Relaxed surfaces of LiMgB3C3 (P6322)

Miller indices refer to the conventional cell with roughly a = 4.7 Å, c = 7.1 Å. A slab's termination, or an adsorbate's site, needn't be the most stable one. Unless it was free, the lattice is the bulk crystal's, which may come from another functional.

A (0001) slab (24 B, 24 C, 8 Li and 8 Mg atoms), relaxed in r2SCAN+rVV10:
64
Lattice="4.74 0 0 0 8.2099 0 0 0 28.5849" pbc="T T F"
Mg 2.447 6.987 7.279
Li 2.44 3.942 7.403
C 1.588 5.467 8.794
C 1.597 0.021 8.912
B 0.796 1.386 8.891
B 0.799 4.077 8.87
B 3.193 5.462 8.885
B 0.797 6.863 8.867
C 3.974 6.85 8.938
B 3.211 0.024 8.985
C 1.616 2.74 8.962
B 3.217 2.729 8.993
C 3.963 4.11 8.961
C 3.979 1.371 9.054
Li 0.013 0.003 10.705
Mg 2.36 1.38 10.718
Li 2.382 4.09 10.701
Mg 0.003 5.459 10.682
B 1.577 0 12.507
C 0.788 1.364 12.53
B 3.951 1.364 12.523
B 1.583 2.74 12.525
C 3.159 2.74 12.534
C 0.795 4.104 12.507
B 3.948 4.104 12.505
B 1.583 5.468 12.485
C 3.16 5.469 12.484
C 0.79 6.844 12.483
B 3.953 6.844 12.485
C 3.165 8.209 12.513
Li 0.003 -0.001 14.295
Mg 4.733 2.736 14.305
Li 2.367 4.104 14.289
Mg 2.377 6.841 14.28
B 0.787 1.363 16.1
C 3.95 1.364 16.101
C 1.58 2.739 16.102
B 3.157 2.739 16.1
B 0.793 4.105 16.078
C 3.945 4.104 16.072
C 1.582 5.469 16.054
B 3.159 5.469 16.062
B 0.787 6.844 16.06
C 3.951 6.845 16.051
C 1.575 8.209 16.078
B 3.162 8.209 16.08
Mg 2.367 1.354 17.903
Li 2.357 4.108 17.88
Mg 0.01 5.485 17.867
Li 4.728 8.195 17.884
C 3.131 5.476 19.531
C 3.147 0.005 19.624
C 3.136 2.746 19.647
B 3.899 4.129 19.6
C 0.754 6.845 19.623
B 3.893 6.834 19.592
B 3.917 1.357 19.7
B 1.573 2.758 19.718
C 0.773 4.126 19.673
B 1.574 5.491 19.694
B 1.571 8.182 19.715
C 0.782 1.362 19.791
Li 4.67 8.047 21.182
Mg 4.663 2.882 21.306

A (0001) slab (36 B, 36 C, 12 Li and 12 Mg atoms), relaxed in r2SCAN+rVV10 with the first 36 atoms held:
96
Lattice="4.74 0 0 0 8.2099 0 0 0 35.7173" pbc="T T F"
Li 0 0 14.292
Mg 0 2.737 14.292
Li 2.37 4.105 14.292
Mg 2.37 6.842 14.292
C 1.576 0 16.076
B 3.164 0 16.076
B 0.788 1.365 16.076
C 3.952 1.365 16.076
C 1.582 2.74 16.076
B 3.158 2.74 16.076
B 0.794 4.105 16.076
C 3.946 4.105 16.076
C 1.582 5.47 16.076
B 3.158 5.47 16.076
B 0.788 6.845 16.076
C 3.952 6.845 16.076
Li 0 0 17.859
Mg 2.37 1.368 17.859
Li 2.37 4.105 17.859
Mg 0 5.473 17.859
B 1.576 0 19.642
C 3.164 0 19.642
C 0.788 1.365 19.642
B 3.952 1.365 19.642
B 1.582 2.74 19.642
C 3.158 2.74 19.642
C 0.794 4.105 19.642
B 3.946 4.105 19.642
B 1.582 5.47 19.642
C 3.158 5.47 19.642
C 0.788 6.845 19.642
B 3.952 6.845 19.642
Li 0 0 21.425
Mg 0 2.737 21.425
Li 2.37 4.105 21.425
Mg 2.37 6.842 21.425
Mg 2.443 6.987 7.283
Li 2.438 3.944 7.406
C 1.584 5.468 8.8
C 1.594 0.021 8.916
B 0.793 1.387 8.893
B 0.796 4.077 8.874
B 3.19 5.462 8.89
B 0.794 6.864 8.872
C 3.971 6.851 8.944
B 3.208 0.024 8.989
C 1.612 2.741 8.964
B 3.214 2.729 8.994
C 3.96 4.111 8.966
C 3.975 1.371 9.056
Li 0.011 0.004 10.709
Mg 2.357 1.38 10.718
Li 2.382 4.091 10.703
Mg 0.002 5.46 10.687
B 1.577 0.001 12.512
C 3.164 0 12.52
C 0.788 1.365 12.527
B 3.951 1.364 12.521
B 1.584 2.741 12.521
C 3.158 2.741 12.53
C 0.795 4.105 12.51
B 3.947 4.105 12.507
B 1.582 5.469 12.494
C 3.159 5.47 12.495
C 0.789 6.845 12.495
B 3.952 6.845 12.496
C 1.575 0 23.208
B 3.163 0 23.21
B 0.788 1.364 23.223
C 3.951 1.365 23.222
C 1.581 2.74 23.222
B 3.158 2.74 23.221
B 0.793 4.106 23.206
C 3.946 4.104 23.198
C 1.582 5.47 23.19
B 3.159 5.469 23.197
B 0.786 6.845 23.196
C 3.952 6.846 23.187
Mg 2.368 1.356 25.03
Li 2.359 4.109 25.009
Mg 0.013 5.485 25
Li 4.728 8.196 25.015
B 3.902 4.129 26.728
C 3.135 5.476 26.662
B 3.896 6.834 26.723
C 3.15 0.006 26.752
B 3.92 1.357 26.827
C 3.139 2.746 26.774
B 1.576 2.759 26.845
C 0.776 4.126 26.802
B 1.577 5.492 26.824
C 0.758 6.846 26.754
B 1.574 8.182 26.843
C 0.786 1.363 26.917
Li 4.672 8.049 28.311
Mg 4.667 2.882 28.434
